Relaxed structures from a DFT study of a C vacancy near the interface of SiO2 on the polar faces of 4H-SiC

They can include metastable forms and reference structures, such as a clean host or a free molecule. Learned potentials proposed many of the starting structures, and made any amorphous part.

A periodic cell (C181H16O126Si240, charge +2), relaxed in HSE06:
563
Lattice="10.6704 11.089 0 -11.524 11.089 0 -0.8096 0.6209 25.9901" pbc="T T T"
C 4.059 4.634 0.513
C 3.632 15.722 0.514
C 3.167 7.625 0.638
C 2.74 18.713 0.637
C 0.969 5.301 0.734
C -4.943 6.863 0.714
C 6.154 6.864 0.713
C -2.824 9.031 0.713
C 8.272 9.032 0.713
C -3.56 12.135 0.743
C 7.536 12.136 0.744
C -6.59 12.722 0.658
C 4.507 12.722 0.66
C 0.542 16.389 0.734
C 1.886 2.381 0.773
C -1.084 3.052 0.804
C -1.913 6.068 0.817
C 0.182 8.29 0.817
C -5.792 9.817 0.792
C 5.304 9.817 0.793
C -8.78 10.561 0.772
C 2.317 10.561 0.773
C -0.673 11.202 0.78
C 10.423 11.203 0.78
C 1.46 13.47 0.775
C -1.51 14.14 0.804
C -4.492 14.98 0.79
C 6.605 14.979 0.791
C -2.34 17.157 0.816
C -0.245 19.379 0.817
Si 2.751 5.853 1.175
Si -7.897 13.988 1.235
Si 3.201 13.987 1.241
Si 2.324 16.94 1.176
Si -6.223 8.085 1.337
Si 4.874 8.087 1.338
Si -4.063 10.326 1.275
Si 7.033 10.327 1.278
Si -5.789 16.22 1.296
Si 5.307 16.218 1.299
Si 1.467 19.907 1.349
Si 0.605 3.58 1.393
Si -2.361 4.32 1.399
Si -0.227 6.585 1.445
Si -3.245 7.321 1.355
Si 1.895 8.819 1.351
Si -1.116 9.5 1.384
Si -7.064 11.043 1.365
Si 4.033 11.044 1.37
Si -10.067 11.75 1.387
Si 1.032 11.751 1.391
Si -4.928 13.265 1.355
Si 6.168 13.265 1.36
Si 0.18 14.668 1.395
Si -2.786 15.409 1.396
Si -0.653 17.674 1.444
Si -3.672 18.412 1.354
Si -1.545 20.589 1.384
Si -1.89 12.454 1.506
Si 9.205 12.454 1.508
C 2.75 5.843 3.132
C 2.323 16.932 3.132
C -3.222 7.319 3.241
C -6.22 8.072 3.224
C 4.876 8.073 3.224
C 1.905 8.805 3.241
C -4.063 10.312 3.198
C 7.033 10.313 3.199
C -7.063 11.035 3.249
C -4.93 13.241 3.245
C 6.166 13.24 3.247
C -7.904 13.988 3.169
C 3.193 13.987 3.171
C -5.797 16.202 3.201
C 5.3 16.2 3.203
C -3.649 18.409 3.24
C 1.477 19.894 3.24
C 0.619 3.609 3.274
C -2.362 4.357 3.273
C -0.221 6.571 3.3
C -1.098 9.521 3.268
C 4.034 11.036 3.251
C -10.057 11.757 3.269
C 1.041 11.757 3.271
C -1.922 12.476 3.343
C 9.174 12.477 3.344
C 0.192 14.698 3.274
C -2.789 15.447 3.272
C -0.649 17.661 3.299
C -1.526 20.61 3.268
Si 2.339 4.128 3.816
Si 4.447 6.344 3.822
Si -4.506 8.57 3.833
Si 6.59 8.574 3.835
Si -8.343 12.268 3.847
Si -6.215 14.48 3.833
Si 4.882 14.476 3.846
Si 1.915 15.214 3.824
Si 4.02 17.429 3.824
Si 0.208 1.896 3.923
Si -0.654 4.844 3.895
Si -3.661 5.594 3.856
Si 1.496 7.073 3.853
Si -1.516 7.804 3.89
Si -7.492 9.304 3.859
Si 3.606 9.309 3.867
Si 0.618 10.026 3.883
Si -2.37 10.749 3.899
Si 8.723 10.751 3.901
Si -5.351 11.516 3.852
Si 5.743 11.518 3.865
Si 2.758 12.268 3.86
Si -0.215 12.984 3.924
Si -3.223 13.723 3.885
Si 7.869 13.722 3.893
Si -1.078 15.933 3.894
Si -4.087 16.686 3.853
Si 1.07 18.16 3.852
Si -1.944 18.893 3.889
Si 0.189 21.114 3.88
C 2.341 4.128 5.737
C 4.452 6.344 5.731
C -4.508 8.565 5.738
C 6.588 8.567 5.738
C -6.211 14.472 5.743
C 4.885 14.471 5.748
C 1.916 15.215 5.738
C -4.083 16.686 5.749
C 4.026 17.433 5.731
C 0.2 1.897 5.8
C -0.655 4.849 5.776
C -3.656 5.596 5.75
C 1.494 7.073 5.752
C -1.513 7.807 5.775
C -7.492 9.3 5.762
C 3.606 9.305 5.764
C 0.621 10.029 5.78
C -2.373 10.754 5.783
C 8.722 10.755 5.784
C -5.353 11.505 5.753
C 5.742 11.506 5.758
C -8.342 12.262 5.76
C 2.756 12.263 5.764
C -0.226 12.986 5.801
C -3.223 13.723 5.773
C 7.869 13.721 5.775
C -1.082 15.939 5.775
C 1.067 18.163 5.751
C -1.94 18.897 5.774
C 0.193 21.118 5.778
Si -7.062 11.021 6.349
Si -4.932 13.23 6.336
Si -7.915 13.986 6.348
Si 0.636 3.628 6.378
Si -2.371 4.36 6.372
Si 2.763 5.849 6.379
Si -0.216 6.578 6.369
Si -3.232 7.325 6.359
Si -6.21 8.062 6.365
Si 4.884 8.071 6.368
Si 1.908 8.799 6.388
Si -1.084 9.529 6.397
Si -4.077 10.272 6.387
Si 7.012 10.279 6.395
Si 4.036 11.028 6.39
Si -10.05 11.755 6.395
Si 1.057 11.757 6.403
Si -1.941 12.481 6.381
Si 9.148 12.484 6.383
Si 6.157 13.227 6.377
Si 3.186 13.982 6.386
Si 0.215 14.718 6.379
Si -2.795 15.455 6.368
Si -5.794 16.208 6.352
Si 5.302 16.199 6.359
Si 2.336 16.932 6.381
Si -0.643 17.669 6.367
Si -3.661 18.421 6.358
Si 1.476 19.885 6.384
Si -1.517 20.621 6.396
C -0.21 6.582 8.248
C -3.235 7.334 8.238
C -5.797 16.204 8.243
C 5.299 16.203 8.245
C -0.638 17.673 8.247
C -3.663 18.424 8.237
C 0.649 3.628 8.261
C -2.365 4.358 8.253
C 2.761 5.84 8.283
C -6.211 8.067 8.267
C 4.886 8.066 8.266
C -9.189 8.8 8.281
C 1.908 8.796 8.282
C -1.085 9.535 8.284
C -4.082 10.28 8.287
C 7.013 10.282 8.288
C -7.064 11.012 8.289
C 4.034 11.023 8.288
C -10.046 11.76 8.293
C 1.052 11.76 8.295
C -1.949 12.48 8.258
C 9.149 12.481 8.258
C -4.93 13.22 8.257
C 6.153 13.217 8.261
C -7.914 13.98 8.29
C 3.186 13.976 8.287
C 0.218 14.718 8.259
C -2.794 15.447 8.253
C 2.333 16.933 8.281
C -1.513 20.626 8.283
Si -6.635 12.74 8.71
Si -1.059 3.105 8.847
Si -1.933 6.115 8.823
Si -1.479 14.195 8.845
Si 6.564 14.947 8.834
Si -4.528 14.964 8.823
Si -2.36 17.211 8.819
Si 1.052 5.348 8.909
Si -4.931 6.83 8.885
Si -7.909 7.564 8.913
Si 3.19 7.569 8.914
Si 0.2 8.301 8.9
Si -2.795 9.041 8.9
Si -5.777 9.775 8.911
Si 5.307 9.788 8.921
Si -8.78 10.521 8.904
Si 2.333 10.524 8.915
Si -0.661 11.265 8.905
Si -3.638 11.997 8.904
Si 7.444 12.009 8.915
Si 4.455 12.742 8.94
Si -9.626 13.485 8.916
Si 1.485 13.491 8.924
Si -7.485 15.711 8.909
Si 3.607 15.697 8.917
Si 0.627 16.436 8.909
Si -5.359 17.93 8.885
Si -0.232 19.391 8.897
Si -3.23 20.139 8.901
Si -1.099 22.355 8.905
C -1.037 3.09 10.709
C -1.934 6.122 10.671
C -1.473 14.181 10.706
C -4.561 14.931 10.679
C 6.557 14.939 10.684
C -2.364 17.211 10.668
C 1.053 5.34 10.821
C -4.932 6.838 10.783
C -7.904 7.571 10.82
C 3.196 7.562 10.821
C 0.194 8.294 10.791
C -2.804 9.047 10.796
C -5.786 9.805 10.819
C 5.307 9.784 10.825
C -8.765 10.543 10.796
C 2.326 10.523 10.803
C -11.766 11.275 10.797
C -0.676 11.274 10.798
C -3.666 12.009 10.818
C 7.451 12.014 10.825
C -9.6 13.486 10.824
C 1.48 13.499 10.829
C -7.474 15.682 10.82
C 3.611 15.699 10.823
C 0.624 16.433 10.818
C -5.359 17.919 10.783
C -0.232 19.39 10.788
C -3.23 20.135 10.796
C 4.452 12.74 10.869
Si -2.366 4.356 11.091
Si -2.777 15.448 11.088
Si -5.327 5.092 11.388
Si -0.262 6.564 11.399
Si -3.214 7.297 11.389
Si 1.895 8.801 11.42
Si -1.083 9.541 11.396
Si 7.017 10.283 11.441
Si -10.068 11.761 11.416
Si 1.046 11.766 11.408
Si -5.751 16.197 11.398
Si -0.683 17.649 11.396
Si -3.643 18.393 11.387
Si 1.467 19.873 11.424
Si -1.516 20.632 11.396
Si -1.516 1.426 11.457
Si 0.592 3.633 11.467
Si 2.752 5.853 11.463
Si -6.202 8.047 11.472
Si 4.901 8.066 11.467
Si -4.068 10.271 11.451
Si -7.106 10.892 11.532
Si 4.02 11 11.483
Si -1.923 12.52 11.462
Si -4.809 13.294 11.502
Si 6.176 13.255 11.452
Si 3.174 13.99 11.502
Si 0.182 14.711 11.457
Si 2.337 16.928 11.455
Si -8.003 14.066 11.565
C -2.358 4.336 12.813
C -2.792 15.425 12.81
C -5.281 5.081 13.263
C -0.287 6.531 13.297
C -3.198 7.267 13.28
C -9.222 8.796 13.292
C 1.876 8.797 13.291
C -1.082 9.557 13.262
C -4.079 10.279 13.328
C 7.017 10.281 13.326
C -10.051 11.766 13.263
C 1.046 11.767 13.261
C -5.708 16.172 13.266
C -0.716 17.621 13.293
C -3.626 18.357 13.279
C -1.51 20.647 13.261
C -1.517 1.451 13.43
C 0.561 3.625 13.41
C 2.782 5.859 13.36
C -6.18 8.056 13.405
C 4.918 8.057 13.404
C -7.079 10.987 13.403
C 4.017 10.981 13.403
C -1.946 12.541 13.429
C -4.919 13.263 13.379
C 6.192 13.268 13.38
C 0.133 14.715 13.405
C 2.355 16.949 13.356
C -7.942 14.008 13.467
C 3.152 14.012 13.462
Si -0.913 4.795 13.848
Si -3.462 5.433 13.79
Si -1.504 7.814 13.847
Si -1.328 15.883 13.837
Si -3.886 16.532 13.79
Si -1.932 18.904 13.845
Si -2.747 2.881 13.875
Si -6.543 6.291 13.923
Si 4.554 6.307 13.927
Si 1.415 7.079 13.898
Si -10.489 10.043 13.888
Si 0.617 10.048 13.884
Si -2.363 10.769 13.934
Si 8.723 10.773 13.931
Si -3.152 13.977 13.883
Si 0.989 18.154 13.896
Si 0.215 1.872 13.999
Si -4.431 8.518 13.965
Si 6.662 8.53 13.961
Si -7.552 9.189 14.048
Si 3.553 9.219 14.038
Si -5.349 11.508 13.974
Si 5.739 11.521 13.969
Si -8.38 12.231 13.969
Si 2.732 12.237 13.964
Si -0.198 12.962 13.995
Si -6.176 14.519 13.969
Si 4.92 14.504 13.962
Si 1.817 15.285 14.045
Si 2.221 4.217 14.058
C -2.381 4.406 15.132
C -2.808 15.501 15.129
H 1.26 7.14 15.346
H 0.827 18.238 15.341
O -6.302 6.165 15.545
O 4.798 6.157 15.547
O -1.561 7.944 15.473
O -10.429 10.216 15.525
O 0.663 10.216 15.524
O -1.987 19.031 15.471
O 0.433 1.659 15.65
O -4.106 8.562 15.588
O 6.993 8.558 15.586
O 3.32 8.933 15.648
O -2.367 10.51 15.558
O 8.736 10.508 15.557
O -5.473 11.55 15.578
O 5.634 11.535 15.581
O -8.575 12.112 15.589
O 2.519 12.115 15.589
O -0.002 12.747 15.649
O -6.016 14.718 15.588
O 5.087 14.725 15.586
O 1.978 4.486 15.664
O -7.778 8.94 15.655
O 1.548 15.581 15.652
Si -2.61 9 16.133
Si -3.038 20.089 16.13
H -2.4 4.447 16.217
Si -10.001 11.631 16.229
Si 1.097 11.631 16.223
H -2.825 15.535 16.214
Si -6.345 16.004 16.527
Si 4.754 16.006 16.52
H -0.704 1.791 17.101
Si 2.389 5.14 17.107
O 2.439 6.751 17.079
Si -8.032 8.243 17.125
Si 3.07 8.25 17.116
Si 5.789 11.838 17.149
H -1.122 12.875 17.104
Si 1.96 16.224 17.094
O 2.005 17.84 17.075
Si -5.31 11.841 17.154
O -4.075 12.86 17.319
O 7.021 12.862 17.323
O -7.657 15.654 17.392
O 3.441 15.66 17.389
O -4.836 5.283 17.652
O -2.348 8.944 17.694
O 4.454 12.548 17.741
O -6.643 12.554 17.743
O -5.261 16.364 17.654
O -2.772 20.03 17.692
O -6.574 8.187 17.796
O 4.527 8.189 17.792
O -5.042 10.4 17.846
O -9.875 11.492 17.822
O 1.215 11.492 17.819
O 6.064 10.402 17.855
O -1.087 1.546 17.951
O -1.514 12.633 17.951
O -9.03 9.098 18.061
O 2.069 9.1 18.056
O 1.499 4.593 18.333
O 1.071 15.68 18.325
Si -2.923 13.247 18.389
Si 8.172 13.247 18.39
O -2.389 3.781 18.503
O -2.819 14.869 18.5
Si -5.528 9.069 18.641
Si 5.571 9.071 18.641
O -2.156 6.479 18.707
O -2.585 17.566 18.704
Si -2.713 7.984 18.941
Si -9.628 10.318 18.946
Si 1.469 10.319 18.941
Si -3.14 19.073 18.938
O -4.324 8.072 19.036
O -4.751 19.159 19.037
Si -6.982 13.308 19.145
Si 4.117 13.306 19.139
Si -5.226 5.038 19.249
O -8.542 13.698 19.268
O 2.558 13.7 19.264
Si -5.651 16.126 19.255
O -6.052 14.575 19.409
O 5.049 14.574 19.4
Si -2.408 5.071 19.485
Si -2.832 16.16 19.483
Si 1.453 14.8 19.65
Si 1.878 3.711 19.657
H -6.278 5.935 19.718
O 0.06 10.016 19.654
H -6.702 17.026 19.72
O -0.367 21.11 19.657
O -3.36 12.551 19.78
O 7.739 12.551 19.782
O -6.238 9.563 19.986
O 4.857 9.561 19.987
O -3.883 5.228 20.13
O -4.306 16.314 20.132
O 0.525 3.006 20.19
O -8.591 10.655 20.161
O 2.506 10.657 20.156
O 0.1 14.094 20.186
O -2.057 8.593 20.266
O -6.574 12.253 20.285
O 4.523 12.255 20.283
O -2.48 19.679 20.264
O -1.316 4.848 20.644
O -1.739 15.937 20.639
Si -7.043 10.767 20.674
Si 4.053 10.768 20.671
Si -1.011 9.688 20.818
Si -1.44 20.776 20.82
O 2.434 4.656 20.877
O 2.006 15.747 20.871
Si -0.518 3.596 21.294
O -1.855 10.977 21.308
O 9.239 10.974 21.311
Si -2.853 12.253 21.281
Si 8.242 12.252 21.283
Si -0.941 14.685 21.29
O -1.558 2.458 21.737
O -1.985 13.549 21.733
O 1.056 6.697 21.766
O 0.631 17.787 21.765
O -0.241 9.013 22.073
O -0.667 20.101 22.073
Si 1.653 5.245 22.177
O -6.578 10.681 22.222
O 4.516 10.683 22.22
O -4.176 12.025 22.208
O 6.92 12.025 22.21
Si 1.229 16.334 22.174
O 0.412 4.217 22.487
O -0.013 15.306 22.484
Si 0.197 7.635 22.765
Si -0.229 18.723 22.765
Si -5.472 11.528 23.067
Si 5.622 11.527 23.067
O -1.121 6.79 23.225
O -1.547 17.879 23.225
O 2.534 5.494 23.513
O 2.108 16.582 23.51
O -6.299 12.656 23.845
O 4.797 12.655 23.847
O -2.268 4.465 24.132
O 1.146 7.921 24.052
O -2.693 15.553 24.131
O 0.72 19.01 24.051
O -7.401 14.79 24.245
O 3.697 14.79 24.246
O -1.339 2.035 24.341
O -6.022 5.996 24.329
O -7.162 8.188 24.289
O -4.42 8.247 24.305
O 3.934 8.186 24.288
O -4.931 10.653 24.302
O 6.164 10.651 24.3
O -1.766 13.123 24.34
O -6.448 17.084 24.329
O -4.847 19.336 24.306
O -8.716 10.119 24.353
O 2.382 10.12 24.354
O -2.385 10.378 24.36
O -11.099 11.251 24.354
O 0 11.25 24.355
O -8.897 12.675 24.386
O 2.199 12.676 24.388
O -2.813 21.469 24.361
Si -1.504 5.878 24.492
Si -1.93 16.967 24.492
Si -7.844 16.264 24.613
Si 3.253 16.263 24.613
Si -5.78 7.516 24.835
Si 5.317 7.517 24.834
Si -8.658 8.564 24.775
Si 2.438 8.565 24.776
Si -3.782 9.675 24.846
Si 7.313 9.676 24.846
Si -7.443 13.293 24.759
Si 3.654 13.293 24.763
Si -9.599 11.325 24.917
Si 1.499 11.325 24.919
Si -1.465 11.631 24.905
Si 9.63 11.632 24.905
Si -2.301 3.124 25.069
Si -2.726 14.212 25.068
O -0.099 5.662 25.315
O -0.525 16.752 25.315
O -2.537 6.768 25.378
O -4.076 13.234 25.361
O 7.021 13.233 25.361
O -2.963 17.857 25.377
H 0.993 3.011 25.669
H -0.646 8.865 25.713
H -6.632 10.448 25.69
H 4.465 10.45 25.691
H 0.568 14.099 25.671
H -5.271 15.589 25.686
H 5.825 15.587 25.687
H -1.075 19.953 25.713
